Relaxed surfaces of Sc2Ni12P7 (P-6)

Miller indices refer to the conventional cell with roughly a = 8.9 Å, c = 3.6 Å. A slab's termination, or an adsorbate's site, needn't be the most stable one. Unless it was free, the lattice is the bulk crystal's, which may come from another functional.

A (10-10) slab (12 Ni, 7 P and 2 Sc atoms), relaxed in RPBE with the first 9 atoms held:
21
Lattice="3.6327 0 0 0 9.0644 0 0 0 21.5743" pbc="T T F"
Ni 0 1.957 9.389
P 1.816 5.873 9.372
Ni 0 7.266 9.665
Ni 1.816 0.152 10.166
P 1.816 2.401 10.742
Sc 0 4.532 11.059
Ni 1.816 6.866 11.458
P 0 8.266 11.685
Ni 0 1.402 11.862
P 0 3.115 7.469
Ni 1.816 1.266 7.734
Ni 1.816 7.746 8.014
P 0 9.029 8.103
Ni 0 5.24 8.209
Ni 1.816 3.644 8.804
Ni 1.816 2.95 12.915
Ni 0 6.679 13.194
P 1.816 5.381 13.283
Sc 1.816 0.082 13.479
Ni 0 4.293 13.904
P 0 2.042 14.028

A (10-10) slab (12 Ni, 7 P and 2 Sc atoms), relaxed in RPBE with the first 11 atoms held:
21
Lattice="3.6327 0 0 0 9.0644 0 0 0 21.5743" pbc="T T F"
P 0 3.115 6.219
Ni 1.816 1.266 6.484
Ni 1.816 7.746 6.764
P 0 9.029 6.853
Ni 0 5.24 6.959
Ni 1.816 3.644 7.554
Ni 0 1.957 8.139
P 1.816 5.873 8.122
Ni 0 7.266 8.415
Ni 1.816 0.152 8.916
P 1.816 2.401 9.492
Sc 0 4.464 9.883
Ni 1.816 6.814 10.172
P 0 8.293 10.391
Ni 0 1.462 10.575
Ni 1.816 2.953 11.689
Ni 0 6.698 11.909
P 1.816 5.4 12.042
Sc 1.816 0.09 12.188
Ni 0 4.31 12.668
P 0 2.042 12.771

A (10-10) slab (12 Ni, 7 P and 2 Sc atoms), relaxed in RPBE with the first 11 atoms held:
21
Lattice="3.6327 0 0 0 9.0644 0 0 0 21.5743" pbc="T T F"
P 0 2.042 6.296
Ni 0 4.293 6.42
Sc 1.816 0.082 6.845
P 1.816 5.381 7.041
Ni 0 6.679 7.13
Ni 1.816 2.95 7.409
Ni 0 1.402 8.462
P 0 8.266 8.64
Ni 1.816 6.866 8.867
Sc 0 4.532 9.265
P 1.816 2.401 9.582
Ni 1.816 0.155 9.9
Ni 0 7.361 10.669
Ni 0 1.909 10.914
P 1.816 5.932 11.008
Ni 1.816 3.666 11.498
Ni 0 5.271 12.104
P 0 0.019 12.276
Ni 1.816 7.837 12.288
Ni 1.816 1.314 12.58
P 0 3.126 12.816

A (10-10) slab with C added as an adsorbate (1 C, 24 Ni, 14 P and 4 Sc atoms), relaxed in RPBE with the first 22 atoms held:
43
Lattice="7.2654 0 0 0 9.0644 0 0 0 21.5743" pbc="T T F"
P 0 2.042 6.296
P 3.633 2.042 6.296
Ni 0 4.293 6.42
Ni 3.633 4.293 6.42
Sc 1.816 0.082 6.845
Sc 5.449 0.082 6.845
P 1.816 5.381 7.041
P 5.449 5.381 7.041
Ni 0 6.679 7.13
Ni 3.633 6.679 7.13
Ni 1.816 2.95 7.409
Ni 5.449 2.95 7.409
Ni 0 1.402 8.462
Ni 3.633 1.402 8.462
P 0 8.266 8.64
P 3.633 8.266 8.64
Ni 1.816 6.866 8.867
Ni 5.449 6.866 8.867
Sc 0 4.532 9.265
Sc 3.633 4.532 9.265
P 1.816 2.401 9.582
P 5.449 2.401 9.582
Ni 1.805 0.159 9.924
Ni 5.46 0.159 9.924
Ni 0 7.34 10.64
Ni 3.633 7.349 10.668
Ni 3.633 1.881 10.931
Ni 0 1.985 10.995
P 1.836 5.929 10.983
P 5.429 5.929 10.983
Ni 1.792 3.673 11.516
Ni 5.473 3.673 11.516
Ni 3.633 5.249 12.111
Ni 0 5.316 12.075
P 0 0.002 12.201
Ni 1.792 7.794 12.286
Ni 5.473 7.794 12.286
P 3.633 9.014 12.264
C 0 3.467 12.359
Ni 1.866 1.279 12.65
Ni 5.4 1.279 12.65
P 3.633 3.108 12.807
P 0 2.211 13.621

A (10-10) slab with C added as an adsorbate (1 C, 24 Ni, 14 P and 4 Sc atoms), relaxed in RPBE with the first 22 atoms held:
43
Lattice="7.2654 0 0 0 9.0644 0 0 0 21.5743" pbc="T T F"
P 0 3.115 6.219
P 3.633 3.115 6.219
Ni 1.816 1.266 6.484
Ni 5.449 1.266 6.484
Ni 1.816 7.746 6.764
Ni 5.449 7.746 6.764
P 0 9.029 6.853
P 3.633 9.029 6.853
Ni 0 5.24 6.959
Ni 3.633 5.24 6.959
Ni 1.816 3.644 7.554
Ni 5.449 3.644 7.554
Ni 0 1.957 8.139
Ni 3.633 1.957 8.139
P 1.816 5.873 8.122
P 5.449 5.873 8.122
Ni 0 7.266 8.415
Ni 3.633 7.266 8.415
Ni 1.816 0.152 8.916
Ni 5.449 0.152 8.916
P 1.816 2.401 9.492
P 5.449 2.401 9.492
Sc 0.002 4.48 9.883
Sc 3.631 4.48 9.883
Ni 1.816 6.828 10.182
Ni 5.449 6.8 10.223
P 0.027 8.325 10.346
P 3.606 8.325 10.346
Ni 3.642 1.473 10.579
Ni 7.256 1.473 10.579
Ni 1.816 2.908 11.68
Ni 5.449 2.929 11.731
P 1.816 5.39 11.937
P 5.449 5.249 12.045
Ni 0.046 6.832 12.003
Ni 3.587 6.832 12.003
Sc 1.816 0.099 12.209
Sc 5.449 0.07 12.251
C 5.449 6.965 12.548
Ni 0.046 4.303 12.638
Ni 3.587 4.303 12.638
P 0.01 2.035 12.787
P 3.622 2.035 12.787

A (10-10) slab (24 Ni, 14 P and 4 Sc atoms), relaxed in RPBE with the first 22 atoms held:
42
Lattice="7.2654 0 0 0 9.0644 0 0 0 21.5743" pbc="T T F"
P 0 2.042 6.296
P 3.633 2.042 6.296
Ni 0 4.293 6.42
Ni 3.633 4.293 6.42
Sc 1.816 0.082 6.845
Sc 5.449 0.082 6.845
P 1.816 5.381 7.041
P 5.449 5.381 7.041
Ni 0 6.679 7.13
Ni 3.633 6.679 7.13
Ni 1.816 2.95 7.409
Ni 5.449 2.95 7.409
Ni 0 1.402 8.462
Ni 3.633 1.402 8.462
P 0 8.266 8.64
P 3.633 8.266 8.64
Ni 1.816 6.866 8.867
Ni 5.449 6.866 8.867
Sc 0 4.532 9.265
Sc 3.633 4.532 9.265
P 1.816 2.401 9.582
P 5.449 2.401 9.582
Ni 1.816 0.155 9.897
Ni 5.449 0.155 9.897
Ni 0 7.36 10.668
Ni 3.633 7.359 10.669
Ni 0 1.913 10.917
Ni 3.633 1.915 10.914
P 1.816 5.931 11.009
P 5.449 5.931 11.009
Ni 1.816 3.664 11.499
Ni 5.45 3.664 11.499
Ni 0 5.27 12.104
Ni 3.633 5.27 12.102
P 0 0.016 12.28
P 3.633 0.015 12.272
Ni 1.816 7.832 12.286
Ni 5.45 7.832 12.286
Ni 1.818 1.31 12.575
Ni 5.447 1.31 12.575
P 0 3.126 12.818
P 3.633 3.125 12.817

A (10-10) slab with O added as an adsorbate (24 Ni, 1 O, 14 P and 4 Sc atoms), relaxed in RPBE with the first 22 atoms held:
43
Lattice="7.2654 0 0 0 9.0644 0 0 0 21.5743" pbc="T T F"
P 0 3.115 6.219
P 3.633 3.115 6.219
Ni 1.816 1.266 6.484
Ni 5.449 1.266 6.484
Ni 1.816 7.746 6.764
Ni 5.449 7.746 6.764
P 0 9.029 6.853
P 3.633 9.029 6.853
Ni 0 5.24 6.959
Ni 3.633 5.24 6.959
Ni 1.816 3.644 7.554
Ni 5.449 3.644 7.554
Ni 0 1.957 8.139
Ni 3.633 1.957 8.139
P 1.816 5.873 8.122
P 5.449 5.873 8.122
Ni 0 7.266 8.415
Ni 3.633 7.266 8.415
Ni 1.816 0.152 8.916
Ni 5.449 0.152 8.916
P 1.816 2.401 9.492
P 5.449 2.401 9.492
Sc 0 4.485 9.853
Sc 3.633 4.494 9.895
Ni 1.822 6.858 10.18
Ni 5.443 6.858 10.18
P 3.633 8.329 10.304
P 0 8.317 10.43
Ni 0 1.442 10.605
Ni 3.633 1.454 10.595
Ni 1.8 2.985 11.679
Ni 5.466 2.985 11.679
Ni 0 6.705 11.901
Ni 3.633 6.758 11.95
P 1.804 5.388 11.973
P 5.462 5.388 11.973
Sc 2.028 0.001 12.46
Sc 5.237 0.001 12.462
P 3.633 2.196 12.742
Ni 0 4.314 12.673
Ni 3.633 4.378 12.653
P 0 2.033 12.787
O 3.632 8.257 13.311

A (10-10) slab with O added as an adsorbate (24 Ni, 1 O, 14 P and 4 Sc atoms), relaxed in RPBE with the first 22 atoms held:
43
Lattice="7.2654 0 0 0 9.0644 0 0 0 21.5743" pbc="T T F"
P 0 3.115 6.219
P 3.633 3.115 6.219
Ni 1.816 1.266 6.484
Ni 5.449 1.266 6.484
Ni 1.816 7.746 6.764
Ni 5.449 7.746 6.764
P 0 9.029 6.853
P 3.633 9.029 6.853
Ni 0 5.24 6.959
Ni 3.633 5.24 6.959
Ni 1.816 3.644 7.554
Ni 5.449 3.644 7.554
Ni 0 1.957 8.139
Ni 3.633 1.957 8.139
P 1.816 5.873 8.122
P 5.449 5.873 8.122
Ni 0 7.266 8.415
Ni 3.633 7.266 8.415
Ni 1.816 0.152 8.916
Ni 5.449 0.152 8.916
P 1.816 2.401 9.492
P 5.449 2.401 9.492
Sc 0 4.471 9.86
Sc 3.633 4.465 9.875
Ni 1.827 6.826 10.169
Ni 5.439 6.825 10.169
P 0 8.303 10.379
P 3.633 8.296 10.412
Ni 3.633 1.435 10.585
Ni 0 1.477 10.561
Ni 1.824 2.952 11.699
Ni 5.443 2.952 11.7
Ni 0 6.656 11.855
Ni 3.633 6.705 11.925
P 1.826 5.388 12.028
P 5.44 5.388 12.028
Sc 1.739 0.06 12.289
Sc 5.527 0.06 12.289
P 0.001 2.171 12.668
Ni 0.001 4.35 12.746
Ni 3.633 4.296 12.677
P 3.633 2.006 12.781
O 0.001 0.724 13.522

A (10-10) slab (24 Ni, 14 P and 4 Sc atoms), relaxed in RPBE with the first 22 atoms held:
42
Lattice="7.2654 0 0 0 9.0644 0 0 0 21.5743" pbc="T T F"
P 0 3.115 6.219
P 3.633 3.115 6.219
Ni 1.816 1.266 6.484
Ni 5.449 1.266 6.484
Ni 1.816 7.746 6.764
Ni 5.449 7.746 6.764
P 0 9.029 6.853
P 3.633 9.029 6.853
Ni 0 5.24 6.959
Ni 3.633 5.24 6.959
Ni 1.816 3.644 7.554
Ni 5.449 3.644 7.554
Ni 0 1.957 8.139
Ni 3.633 1.957 8.139
P 1.816 5.873 8.122
P 5.449 5.873 8.122
Ni 0 7.266 8.415
Ni 3.633 7.266 8.415
Ni 1.816 0.152 8.916
Ni 5.449 0.152 8.916
P 1.816 2.401 9.492
P 5.449 2.401 9.492
Sc 0 4.462 9.882
Sc 3.633 4.462 9.882
Ni 1.816 6.814 10.172
Ni 5.449 6.814 10.172
P 0 8.29 10.395
P 3.633 8.29 10.395
Ni 0 1.462 10.576
Ni 3.633 1.462 10.576
Ni 1.816 2.952 11.691
Ni 5.449 2.952 11.691
Ni 0 6.692 11.911
Ni 3.633 6.692 11.911
P 1.816 5.393 12.038
P 5.449 5.393 12.038
Sc 1.816 0.087 12.192
Sc 5.449 0.087 12.192
Ni 0 4.306 12.674
Ni 3.633 4.306 12.674
P 0 2.04 12.773
P 3.633 2.04 12.773
